Relaxed structures from a DFT study of the gas-phase protolysis Rh(CH2CHCHCH2)Cp + HCOOH → Rh(CH2CHCHCH2)(HCOO) + CpH

They can include metastable forms and fragments. Learned potentials proposed many of the starting structures.

A free molecule (5 C, 7 H, 2 O and 1 Rh atoms, singlet), relaxed in ωB97X-D3(BJ):
15
pbc="F F F"
Rh -0.286 -0.352 -0.035
C 0.603 1.036 -1.323
H 1.678 0.829 -1.306
H 0.173 1.143 -2.323
C -0.05 1.695 -0.256
H -0.938 2.312 -0.421
C 0.273 1.296 1.09
H -0.38 1.621 1.905
C 1.226 0.267 1.271
H 1.272 -0.214 2.253
H 2.159 0.233 0.699
O -0.882 -2.27 0.713
C -1.45 -2.498 -0.393
H -2.018 -3.439 -0.536
O -1.378 -1.659 -1.337

The reactants' complex (10 C, 13 H, 2 O and 1 Rh atoms, singlet), relaxed in ωB97X-D3(BJ):
26
pbc="F F F"
Rh -0.155 0.384 0.545
C -1.188 1.181 -1.131
H -2.168 0.758 -1.372
H -0.527 1.292 -1.997
C -1.133 2.13 -0.061
H -2.025 2.47 0.472
C 0.166 2.448 0.448
H 0.264 3.035 1.365
C 1.275 1.782 -0.166
H 1.361 1.747 -1.257
H 2.238 1.842 0.35
C -0.818 -1.706 0.697
H -1.358 -2.2 -0.109
C 0.6 -1.664 0.823
H 1.316 -2.159 0.17
C 0.902 -0.888 1.995
H 1.9 -0.667 2.371
C -0.327 -0.517 2.62
H -0.428 0.063 3.537
C -1.391 -0.998 1.807
H -2.456 -0.868 1.997
O -0.092 -2.493 -2.391
C 0.75 -1.801 -2.903
H 1.221 -2.025 -3.883
O 1.257 -0.678 -2.396
H 0.818 -0.471 -1.532
